Relaxed surfaces of BaGeN2 (Pbca)

Miller indices refer to the conventional cell with roughly a = 5.6 Å, b = 11.2 Å, c = 16.7 Å. A slab's termination, or an adsorbate's site, needn't be the most stable one. Unless it was free, the lattice is the bulk crystal's, which may come from another functional.

A (001) slab with H added as an adsorbate (16 Ba, 16 Ge, 1 H and 32 N atoms, net moment 1 μB), relaxed in RPBE with the first 48 atoms held:
65
Lattice="5.639 0 0 0 11.3034 0 0 0 31.6405" pbc="T T F"
N 2.063 2.609 6.772
Ba 1.574 5.614 6.835
N 0.757 8.261 6.772
Ba 1.245 11.266 6.835
Ge 3.609 2.457 7.627
Ge 4.849 8.109 7.627
N 4.648 0.913 7.842
N 3.811 6.565 7.842
N 3.997 3.665 8.986
N 4.461 9.316 8.986
Ba 0.875 2.709 9.329
Ba 1.945 8.361 9.329
Ge 4.266 5.506 9.387
Ge 4.192 11.158 9.387
N 2.356 0.251 9.744
N 0.463 5.902 9.744
N 5.19 0.234 10.966
N 3.269 5.886 10.966
Ge 1.424 5.557 11.386
Ge 1.395 11.209 11.386
Ba 3.73 2.632 11.529
Ba 4.729 8.283 11.529
N 0.975 3.778 11.939
N 1.844 9.43 11.939
N 1.818 1.001 12.915
N 1.002 6.653 12.915
Ge 1.096 2.694 13.508
Ba 4.226 5.44 13.493
Ge 1.724 8.346 13.508
Ba 4.233 11.092 13.493
N 4.975 2.344 14.165
N 3.484 7.996 14.165
N 2.155 3.307 14.976
N 0.664 8.959 14.976
Ba 1.406 0.212 15.647
Ge 3.915 2.957 15.632
Ba 1.413 5.863 15.647
Ge 4.543 8.609 15.632
N 4.637 4.651 16.226
N 3.821 10.302 16.226
N 3.795 1.874 17.201
N 4.664 7.525 17.201
Ba 0.91 3.02 17.611
Ba 1.909 8.672 17.611
Ge 4.244 0.095 17.755
Ge 4.215 5.746 17.755
N 2.37 5.418 18.175
N 0.449 11.069 18.175
N 5.179 5.414 19.402
N 3.298 11.062 19.399
Ge 1.45 0.108 19.762
Ba 3.681 2.983 19.752
Ge 1.384 5.83 19.756
Ba 4.658 8.586 19.873
N 1.194 1.968 20.145
N 1.733 7.652 20.146
N 1.831 4.734 21.292
N 0.963 10.396 21.305
Ge 0.806 3.184 21.483
Ge 1.683 8.673 21.759
Ba 4.397 0.19 22.144
N 4.895 3.007 22.34
Ba 4.141 5.615 22.27
N 3.473 8.62 22.407
H 3.439 8.782 23.425

A (001) slab with H added as an adsorbate (16 Ba, 16 Ge, 1 H and 32 N atoms, net moment 1 μB), relaxed in RPBE with the first 48 atoms held:
65
Lattice="5.639 0 0 0 11.3034 0 0 0 31.6405" pbc="T T F"
N 2.063 2.609 6.772
Ba 1.574 5.614 6.835
N 0.757 8.261 6.772
Ba 1.245 11.266 6.835
Ge 3.609 2.457 7.627
Ge 4.849 8.109 7.627
N 4.648 0.913 7.842
N 3.811 6.565 7.842
N 3.997 3.665 8.986
N 4.461 9.316 8.986
Ba 0.875 2.709 9.329
Ba 1.945 8.361 9.329
Ge 4.266 5.506 9.387
Ge 4.192 11.158 9.387
N 2.356 0.251 9.744
N 0.463 5.902 9.744
N 5.19 0.234 10.966
N 3.269 5.886 10.966
Ge 1.424 5.557 11.386
Ge 1.395 11.209 11.386
Ba 3.73 2.632 11.529
Ba 4.729 8.283 11.529
N 0.975 3.778 11.939
N 1.844 9.43 11.939
N 1.818 1.001 12.915
N 1.002 6.653 12.915
Ge 1.096 2.694 13.508
Ba 4.226 5.44 13.493
Ge 1.724 8.346 13.508
Ba 4.233 11.092 13.493
N 4.975 2.344 14.165
N 3.484 7.996 14.165
N 2.155 3.307 14.976
N 0.664 8.959 14.976
Ba 1.406 0.212 15.647
Ge 3.915 2.957 15.632
Ba 1.413 5.863 15.647
Ge 4.543 8.609 15.632
N 4.637 4.651 16.226
N 3.821 10.302 16.226
N 3.795 1.874 17.201
N 4.664 7.525 17.201
Ba 0.91 3.02 17.611
Ba 1.909 8.672 17.611
Ge 4.244 0.095 17.755
Ge 4.215 5.746 17.755
N 2.37 5.418 18.175
N 0.449 11.069 18.175
N 5.177 5.404 19.39
N 3.271 11.052 19.393
Ge 1.367 5.844 19.7
Ge 1.434 0.172 19.754
Ba 4.733 8.666 19.801
Ba 3.785 2.857 19.9
N 1.103 1.997 20.113
N 1.569 7.665 20.16
N 1.854 4.762 21.272
N 0.963 10.409 21.307
Ge 2 8.869 21.515
Ge 0.975 2.839 21.834
H 1.647 5.354 22.092
Ba 4.405 5.628 22.17
N 4.884 3.068 22.352
N 3.546 8.693 22.366
Ba 4.337 11.297 22.429

A (001) slab (16 Ba, 16 Ge and 32 N atoms), relaxed in RPBE with the first 48 atoms held:
64
Lattice="5.639 0 0 0 11.3034 0 0 0 31.6405" pbc="T T F"
N 2.063 2.609 6.772
Ba 1.574 5.614 6.835
N 0.757 8.261 6.772
Ba 1.245 11.266 6.835
Ge 3.609 2.457 7.627
Ge 4.849 8.109 7.627
N 4.648 0.913 7.842
N 3.811 6.565 7.842
N 3.997 3.665 8.986
N 4.461 9.316 8.986
Ba 0.875 2.709 9.329
Ba 1.945 8.361 9.329
Ge 4.266 5.506 9.387
Ge 4.192 11.158 9.387
N 2.356 0.251 9.744
N 0.463 5.902 9.744
N 5.19 0.234 10.966
N 3.269 5.886 10.966
Ge 1.424 5.557 11.386
Ge 1.395 11.209 11.386
Ba 3.73 2.632 11.529
Ba 4.729 8.283 11.529
N 0.975 3.778 11.939
N 1.844 9.43 11.939
N 1.818 1.001 12.915
N 1.002 6.653 12.915
Ge 1.096 2.694 13.508
Ba 4.226 5.44 13.493
Ge 1.724 8.346 13.508
Ba 4.233 11.092 13.493
N 4.975 2.344 14.165
N 3.484 7.996 14.165
N 2.155 3.307 14.976
N 0.664 8.959 14.976
Ba 1.406 0.212 15.647
Ge 3.915 2.957 15.632
Ba 1.413 5.863 15.647
Ge 4.543 8.609 15.632
N 4.637 4.651 16.226
N 3.821 10.302 16.226
N 3.795 1.874 17.201
N 4.664 7.525 17.201
Ba 0.91 3.02 17.611
Ba 1.909 8.672 17.611
Ge 4.244 0.095 17.755
Ge 4.215 5.746 17.755
N 2.37 5.418 18.175
N 0.449 11.069 18.175
N 5.176 5.398 19.395
N 3.283 11.053 19.396
Ge 1.445 0.146 19.755
Ba 3.693 2.946 19.813
Ge 1.372 5.796 19.754
Ba 4.762 8.596 19.814
N 1.178 1.986 20.157
N 1.64 7.638 20.155
N 1.83 4.737 21.298
N 0.989 10.392 21.302
Ge 0.789 3.195 21.513
Ge 2.028 8.847 21.514
Ba 4.392 0.041 22.309
Ba 4.061 5.691 22.311
N 4.881 3.045 22.369
N 3.573 8.694 22.373

A (102) slab (48 Ba, 48 Ge and 96 N atoms), relaxed in r2SCAN:
192
Lattice="11.0998 0 0 0 19.8263 0 0 0 29.5639" pbc="T T F"
N 10.964 9.676 7.94
N 5.686 19.589 7.94
Ba 2.208 8.804 8.038
Ba 3.342 18.717 8.038
Ba 5.915 3.368 8.118
Ba 10.735 13.281 8.118
N 8.055 4.528 8.183
N 8.595 14.441 8.183
Ba 10.534 3.59 8.43
Ba 6.116 13.503 8.43
Ba 8.92 8.216 8.501
Ba 7.73 18.129 8.501
N 2.128 3.743 9.402
N 3.422 13.656 9.402
N 5.103 8.448 9.544
N 0.447 18.361 9.544
Ge 5.501 0.393 9.642
N 10.157 5.97 9.649
Ge 0.049 10.307 9.642
N 6.493 15.883 9.649
N 3.655 0.87 9.804
Ge 8.418 5.152 9.839
Ge 2.872 5.331 9.767
N 1.895 10.783 9.804
Ge 8.232 15.065 9.839
Ge 2.678 15.244 9.767
Ge 10.878 0.154 9.952
Ge 5.772 10.067 9.952
N 4.634 5.481 10.069
N 0.916 15.394 10.069
N 9.13 0.401 10.268
N 6.45 1.852 10.292
N 1.921 6.778 10.284
N 7.52 10.314 10.268
N 10.2 11.765 10.292
N 3.629 16.691 10.284
Ge 2.591 2.214 10.434
Ge 2.959 12.128 10.434
N 0.832 1.463 10.61
N 4.718 11.376 10.61
Ge 5.655 6.998 10.651
Ge 10.995 16.912 10.651
Ge 0.084 7.014 10.772
N 10.852 8.844 10.818
Ge 5.465 16.927 10.772
N 5.798 18.757 10.818
N 7.37 6.328 10.852
N 9.279 16.241 10.852
Ge 8.17 1.903 11.002
N 8.857 3.628 10.953
Ge 8.48 11.817 11.002
N 7.793 13.541 10.953
Ba 2.951 9.02 11.572
Ba 2.599 18.933 11.572
Ba 5.63 3.814 11.889
Ba 0.249 3.865 11.934
Ba 11.02 13.727 11.889
Ba 5.301 13.779 11.934
N 3.031 2.964 12.121
N 2.519 12.877 12.121
Ba 8.523 8.449 12.218
Ba 8.127 18.363 12.218
N 5.264 7.724 12.368
N 0.286 17.637 12.368
N 10.822 6.493 12.549
N 5.828 16.406 12.549
N 7.966 1.427 12.822
N 8.683 11.34 12.822
Ba 2.919 5.813 12.929
Ba 2.631 15.727 12.929
Ba 5.384 0.543 12.993
Ba 0.166 10.457 12.993
Ba 10.81 0.436 13.164
Ba 5.84 10.349 13.164
Ba 8.476 5.146 13.278
Ba 8.174 15.059 13.278
N 2.253 0.709 13.987
Ge 2.875 2.464 13.951
N 3.297 10.622 13.987
Ge 2.675 12.378 13.951
N 5.307 5.366 14.142
Ge 5.671 7.192 14.149
N 0.243 15.279 14.142
Ge 10.979 17.105 14.149
Ge 0.063 7.262 14.222
N 1.818 7.939 14.174
Ge 5.487 17.175 14.222
N 3.732 17.852 14.174
N 10.154 2.965 14.29
N 6.496 12.878 14.29
Ge 8.474 2.093 14.485
Ge 8.176 12.006 14.485
N 7.431 7.428 14.738
N 9.219 17.342 14.738
N 4.561 2.526 14.784
N 1.881 3.806 14.826
N 10.111 8.708 14.78
N 0.989 12.439 14.784
N 3.669 13.719 14.826
N 6.539 18.622 14.78
Ge 2.924 9.142 15.079
Ge 2.626 19.055 15.079
Ge 5.613 3.973 15.342
N 4.604 8.269 15.273
Ge 11.037 13.886 15.342
N 0.946 18.183 15.273
N 7.368 3.296 15.39
Ge 0.121 4.042 15.415
N 10.857 5.869 15.422
N 9.282 13.209 15.39
Ge 5.429 13.955 15.415
N 5.792 15.782 15.422
N 8.847 0.613 15.577
Ge 8.424 8.77 15.613
N 7.803 10.526 15.577
Ge 8.225 18.683 15.613
Ba 2.926 6.088 16.286
Ba 2.624 16.001 16.286
Ba 0.29 0.885 16.399
Ba 5.26 10.799 16.399
Ba 5.715 0.778 16.571
Ba 8.469 5.421 16.635
Ba 10.934 10.691 16.571
Ba 8.181 15.334 16.635
N 2.416 9.807 16.742
N 3.133 19.721 16.742
N 5.272 4.741 17.015
N 0.278 14.655 17.015
N 10.814 3.51 17.196
N 5.835 13.424 17.196
Ba 2.973 2.785 17.346
Ba 2.577 12.698 17.346
N 8.581 8.27 17.443
N 8.069 18.184 17.443
Ba 5.799 7.369 17.63
Ba 10.851 17.282 17.63
Ba 0.08 7.421 17.674
Ba 5.47 17.334 17.674
Ba 8.501 2.215 17.992
Ba 8.149 12.128 17.992
N 3.307 7.607 18.61
Ge 2.62 9.331 18.561
N 2.243 17.52 18.61
Ge 2.93 19.244 18.561
N 5.302 2.391 18.746
N 1.821 4.906 18.711
N 0.248 12.304 18.746
N 3.729 14.82 18.711
Ge 5.634 4.22 18.792
Ge 11.015 14.133 18.792
Ge 0.105 4.236 18.913
Ge 5.445 14.149 18.913
N 6.382 9.772 18.954
N 10.268 19.685 18.954
Ge 8.141 9.02 19.13
Ge 8.509 18.933 19.13
N 1.97 0.92 19.296
N 7.47 4.456 19.28
N 0.9 9.383 19.272
N 3.58 10.833 19.296
N 9.179 14.369 19.28
N 4.65 19.296 19.272
N 10.184 5.753 19.495
N 6.466 15.666 19.495
Ge 0.222 1.167 19.611
Ge 5.328 11.08 19.611
Ge 2.868 6.082 19.725
Ge 2.682 15.995 19.725
N 7.445 0.451 19.76
Ge 8.422 5.903 19.797
N 9.205 10.365 19.76
Ge 8.228 15.816 19.797
Ge 5.599 0.928 19.922
N 4.607 5.265 19.914
Ge 11.051 10.841 19.922
N 0.943 15.178 19.914
N 10.653 2.786 20.02
N 5.997 12.699 20.02
N 7.678 7.491 20.162
N 8.972 17.405 20.162
Ba 3.37 3.019 21.063
Ba 4.984 7.644 21.134
Ba 2.18 12.932 21.063
Ba 0.566 17.557 21.134
N 2.505 6.707 21.381
Ba 0.365 7.866 21.446
N 3.045 16.62 21.381
Ba 5.185 17.78 21.446
Ba 7.758 2.43 21.526
Ba 8.891 12.343 21.526
N 5.414 1.559 21.623
N 0.136 11.472 21.623

A (011) slab (32 Ba, 32 Ge and 64 N atoms), relaxed in r2SCAN with the first 72 atoms held:
128
Lattice="5.5294 0 0 0 19.8493 0 0 0 34.3971" pbc="T T F"
Ba 4.18 10.334 12.177
Ba 1.855 15.253 12.161
N 1.786 1.256 12.516
N 3.723 6.132 12.501
N 1.806 12.49 12.694
N 3.743 17.366 12.679
Ba 3.674 3.368 13.034
Ba 1.349 8.287 13.018
Ba 4.62 13.501 13.343
Ba 1.349 18.462 13.389
Ge 1.074 1.719 14.206
N 0.958 3.591 14.215
Ge 4.114 6.692 14.246
N 4.874 1.006 14.286
N 3.743 8.535 14.3
Ge 1.691 11.796 14.433
N 0.348 16.095 14.379
Ge 4.114 16.726 14.408
N 0.656 10.269 14.732
N 0.348 6.483 14.841
N 3.113 15.242 14.955
N 3.421 11.456 15.064
Ge 1.349 4.999 15.388
N 3.113 5.629 15.417
Ge 4.456 9.928 15.363
N 2.109 0.87 15.51
N 0.978 13.19 15.496
Ge 1.349 15.033 15.55
Ge 3.838 0.156 15.59
N 3.723 18.134 15.581
Ba 4.114 3.263 16.407
Ba 1.855 8.224 16.453
Ba 4.114 13.438 16.778
Ba 0.91 18.357 16.762
N 0.978 4.359 17.117
N 4.571 9.235 17.102
N 4.551 0.62 17.28
N 0.958 15.593 17.295
Ba 4.62 6.472 17.635
Ba 1.416 11.39 17.619
Ba 3.674 16.605 17.944
Ba 1.416 1.716 17.99
Ge 1.691 4.823 18.807
N 1.806 6.695 18.816
Ge 4.18 9.796 18.847
N 3.421 4.109 18.887
N 4.551 11.638 18.901
Ge 1.074 14.9 19.034
N 2.416 19.199 18.98
Ge 4.18 19.829 19.009
N 2.109 13.373 19.333
N 2.416 9.586 19.443
N 5.181 18.346 19.556
N 4.874 14.559 19.665
Ge 1.415 8.103 19.99
N 5.181 8.733 20.018
Ge 3.838 13.032 19.964
N 0.656 3.973 20.111
N 1.786 16.294 20.097
N 4.571 1.388 20.182
Ge 4.456 3.26 20.191
Ge 1.415 18.136 20.151
Ba 4.18 6.366 21.008
Ba 0.91 11.327 21.054
Ba 1.855 1.611 21.363
Ba 4.18 16.542 21.379
N 1.786 7.463 21.718
N 3.723 12.339 21.703
N 3.743 3.724 21.881
N 1.806 18.697 21.896
Ba 3.674 9.575 22.236
Ba 1.349 14.494 22.22
N 4.576 3.146 7.956
N 4.608 13.585 8.101
Ba 4.541 0.76 8.244
Ba 1.201 4.706 8.164
Ba 1.209 14.835 8.259
Ba 3.835 11.104 8.551
N 1.58 0.502 9.541
Ge 4.141 3.643 9.653
N 4.695 5.432 9.776
N 3.539 18.104 9.804
N 2.33 13.203 9.883
Ge 4.173 13.702 9.87
Ge 1.154 8.63 10.029
Ge 1.833 18.621 9.993
N 2.148 7.154 10.197
N 2.386 3.438 10.317
N 4.952 8.411 10.503
N 1.869 10.242 10.504
Ge 3.926 6.805 10.689
N 5.036 12.247 10.735
Ge 1.367 1.959 10.788
N 5.141 2.558 10.873
Ge 1.337 12.057 10.925
N 4.591 15.135 10.948
N 0.709 17.556 10.885
Ge 4.451 16.957 10.983
Ba 4.28 0.233 11.807
Ba 0.942 5.135 11.838
Ba 1.249 4.746 22.59
Ba 4.588 19.694 22.56
Ge 1.079 7.872 23.415
N 0.938 9.693 23.449
N 0.388 2.421 23.524
N 4.821 7.272 23.512
Ge 4.192 12.771 23.472
Ge 4.162 3.02 23.609
N 0.493 12.582 23.662
Ge 1.603 18.024 23.708
N 3.661 14.587 23.893
N 0.577 16.417 23.894
N 3.143 1.541 24.08
N 3.382 17.674 24.2
Ge 3.696 6.207 24.404
Ge 4.376 16.199 24.368
Ge 1.356 11.126 24.527
N 3.199 11.626 24.514
N 1.991 6.725 24.593
N 0.834 19.397 24.621
Ge 1.389 1.336 24.745
N 3.949 4.477 24.856
Ba 1.694 13.724 25.846
Ba 4.32 9.993 26.138
Ba 4.328 0.273 26.233
Ba 0.989 4.219 26.153
N 0.922 11.243 26.297
N 0.953 1.833 26.441

A (001) slab (16 Ba, 16 Ge and 32 N atoms), relaxed in r2SCAN:
64
Lattice="5.5294 0 0 0 11.0998 0 0 0 31.4583" pbc="T T F"
N 2.012 2.547 8.048
N 0.752 8.097 8.048
Ba 1.502 5.454 8.137
Ba 1.263 11.004 8.137
Ge 3.546 2.414 8.87
Ge 4.748 7.964 8.87
N 4.56 0.907 9.11
N 3.734 6.456 9.11
N 3.892 3.617 10.199
N 4.402 9.167 10.199
Ba 0.863 2.651 10.576
Ge 4.172 5.41 10.617
Ba 1.902 8.201 10.576
Ge 4.122 10.96 10.617
N 2.325 0.242 10.988
N 0.44 5.792 10.988
N 5.104 0.218 12.165
N 3.19 5.768 12.165
Ge 1.385 5.463 12.592
Ge 1.38 11.013 12.592
Ba 3.664 2.592 12.734
Ba 4.63 8.142 12.734
N 0.92 3.738 13.166
N 1.844 9.288 13.166
N 1.769 1.003 14.081
N 0.995 6.553 14.081
Ge 1.066 2.653 14.682
Ba 4.136 5.322 14.672
Ge 1.699 8.203 14.682
Ba 4.158 10.872 14.672
N 4.886 2.299 15.355
N 3.408 7.849 15.355
N 2.121 3.251 16.103
N 0.643 8.8 16.103
Ba 1.372 0.228 16.787
Ge 3.83 2.896 16.776
Ba 1.393 5.778 16.787
Ge 4.464 8.446 16.776
N 4.534 4.547 17.377
N 3.76 10.097 17.377
N 3.685 1.812 18.292
N 4.609 7.362 18.292
Ba 0.899 2.958 18.724
Ba 1.866 8.507 18.724
Ge 4.15 0.087 18.866
Ge 4.144 5.637 18.866
N 2.339 5.332 19.294
N 0.426 10.882 19.294
N 5.09 5.308 20.47
N 3.204 10.857 20.47
Ge 1.407 0.14 20.841
Ge 1.357 5.69 20.841
Ba 3.627 2.899 20.882
Ba 4.667 8.449 20.882
N 1.127 1.933 21.259
N 1.638 7.483 21.259
N 1.795 4.643 22.348
N 0.969 10.193 22.348
Ge 0.781 3.136 22.588
Ge 1.984 8.686 22.588
Ba 4.267 0.096 23.322
Ba 4.027 5.646 23.322
N 4.777 3.003 23.41
N 3.517 8.553 23.41

A (121) slab (48 Ba, 48 Ge and 96 N atoms), relaxed in r2SCAN with the first 73 atoms held:
192
Lattice="15.6685 0 0 3.9026 16.9154 0 0 0 27.1136" pbc="T T F"
N 15.813 15.673 11.435
Ba 10.973 7.893 11.546
Ba 3.091 7.882 11.592
N 1.932 3.039 11.715
N 11.198 5.092 11.745
Ge 6.752 7.804 11.711
Ge 0.959 1.443 11.791
Ge 8.747 1.432 11.837
N 10.383 13.548 11.751
N 5.885 16.787 11.927
Ba 4.456 1.34 12.07
Ba 15.173 11.947 12.164
N 17.647 13.416 12.307
Ge 3.002 11.845 12.443
Ge 10.882 11.855 12.398
Ge 12.877 5.483 12.524
N 8.431 8.195 12.49
N 17.697 10.248 12.519
N 13.149 16.654 12.484
Ba 16.538 5.405 12.642
Ba 8.657 5.394 12.688
N 13.705 3.825 12.809
Ba 6.671 11.792 12.816
N 7.719 14.529 12.799
Ge 4.607 5.382 12.949
N 5.767 6.847 12.984
N 15.695 8.062 13.046
Ge 14.829 15.954 13.003
N 8.307 2.7 13.141
Ba 18.489 15.971 13.144
N 9.371 11.135 13.238
Ba 10.608 15.96 13.19
N 15.649 1.585 13.382
N 5.272 3.686 13.394
Ge 6.559 15.853 13.428
N 12.406 12.129 13.455
Ba 13.222 9.438 13.58
Ba 11.007 3.097 13.813
Ge 8.931 9.415 13.83
N 14.527 14.291 13.801
Ge 16.719 9.404 13.876
N 11.754 0.39 14.005
N 12.576 6.609 13.985
N 3.973 11.99 14.04
N 3.151 5.771 14.06
Ge 6.795 2.965 14.215
Ge 14.676 2.976 14.169
Ba 4.72 9.283 14.232
N 5.102 15.005 14.244
Ba 2.505 2.942 14.465
N 3.321 0.251 14.59
Ge 13.071 13.443 14.617
N 10.454 8.694 14.651
N 15.746 10.795 14.663
N 6.355 1.245 14.807
N 7.42 9.68 14.904
Ba 9.021 13.336 14.855
Ba 16.808 13.325 14.901
N 15.7 4.318 14.999
Ge 4.801 13.342 15.042
N 9.959 5.533 15.061
Ge 11.119 6.998 15.096
Ba 9.055 0.588 15.229
N 2.021 8.555 15.236
N 11.911 14.766 15.246
Ba 7.07 6.986 15.357
Ba 14.857 6.975 15.403
N 13.698 2.132 15.526
Ge 2.849 6.897 15.521
Ge 4.844 0.525 15.647
Ge 12.725 0.535 15.602
N 7.295 4.185 15.555
N 6.48 12.641 15.561
Ba 12.017 13.913 7.48
N 14.436 14.36 7.831
Ge 12.763 2.512 7.851
Ge 10.718 8.882 8.038
Ba 16.222 3.001 8.135
N 5.794 0.767 8.157
Ba 8.194 2.354 8.189
N 6.009 3.857 8.169
N 15.128 5.271 8.153
Ge 5.045 2.398 8.413
Ba 3.481 12.875 8.354
N 13.246 0.834 8.625
Ba 4.665 6.343 8.621
N 5.702 14.171 8.558
Ba 12.838 6.135 8.832
N 6.064 11.043 8.809
Ge 14.862 12.963 8.786
Ba 7.156 16.52 8.914
N 2.193 4.914 9.034
N 9.87 7.497 9.004
N 12.227 8.944 9.002
Ge 6.623 12.736 9.031
N 11.957 15.868 9.012
N 11.892 3.495 9.091
Ge 16.382 5.987 9.133
Ba 14.649 16.612 9.172
N 13.403 12.014 9.341
Ge 8.638 6.321 9.44
N 3.718 9.079 9.359
N 3.627 2.364 9.546
Ge 18.458 16.876 9.459
Ba 16.932 10.023 9.568
Ge 10.515 16.775 9.634
N 8.997 4.578 9.758
N 16.402 12.824 9.766
Ge 12.899 10.33 10.028
N 18.425 15.162 9.994
Ge 4.921 10.255 10.083
N 15.586 1.225 10.237
N 7.05 6.708 10.209
Ba 8.47 10.203 10.16
N 16.427 7.401 10.261
Ge 2.93 3.893 10.402
Ge 10.61 3.872 10.39
N 7.811 12.863 10.384
N 9.086 15.921 10.538
N 7.163 1.265 10.807
Ba 6.466 3.961 10.808
Ge 16.957 14.302 10.823
N 14.412 9.659 10.918
N 4.081 11.773 10.896
N 10.233 2.151 10.984
Ba 12.742 14.225 11.036
N 4.003 5.205 11.184
N 11.452 10.559 11.199
Ge 8.754 14.229 11.232
Ba 5.029 14.335 11.181
Ba 12.964 1.881 11.267
N 13.712 6.582 11.297
Ge 14.947 7.932 11.325
N 5.918 9.443 11.475
Ba 0.545 0.567 15.808
Ba 11.207 11.035 15.873
N 17.751 15.944 16.041
Ge 6.954 10.934 16.152
Ge 14.722 10.907 16.228
N 13.729 12.513 16.198
Ba 4.719 4.439 16.321
Ge 8.986 4.604 16.328
Ba 12.945 4.597 16.318
N 4.542 7.261 16.284
N 13.724 9.334 16.275
N 9.179 15.728 16.339
N 9.714 2.893 16.59
Ge 16.411 4.489 16.796
N 11.781 7.086 16.844
Ba 2.68 10.65 16.836
N 4.047 13.425 16.822
Ge 10.941 15.127 16.822
N 1.9 5.954 16.854
Ba 6.516 15.128 16.941
N 11.502 0.581 17.013
N 4.49 1.829 16.965
N 5.441 10.223 16.982
N 1.561 2.791 17.123
N 8.509 11.262 17.185
N 18.289 16.205 17.273
Ba 14.206 15.147 17.461
Ge 11.089 2.266 17.589
Ge 12.662 8.549 17.617
Ba 9.204 8.627 17.599
N 10.601 13.371 17.634
Ge 18.398 14.353 17.574
Ge 5.032 8.514 17.655
Ge 2.865 1.718 17.812
Ba 7.147 2.257 17.796
N 8.713 5.707 17.837
N 16.882 13.465 17.806
N 14.998 4.76 17.91
N 11.782 16.378 17.856
N 15.558 10.9 17.953
Ge 8.932 12.798 18.072
N 6.649 7.747 18.263
N 11.492 9.779 18.347
Ge 6.996 5.963 18.457
Ba 15.989 8.195 18.467
N 2.497 0.207 18.603
Ba 14.534 2.331 18.617
N 12.08 3.32 18.581
N 5.772 4.726 18.712
N 3.494 8.738 18.663
Ba 5.673 11.999 18.825
Ba 12.703 11.824 18.879
N 7.696 13.737 18.915
Ge 16.185 12.235 19.009
Ba 3.53 6.203 19.098
N 13.512 7.786 19.063
Ba 8.953 16.1 19.132
Ba 11.489 5.874 19.203
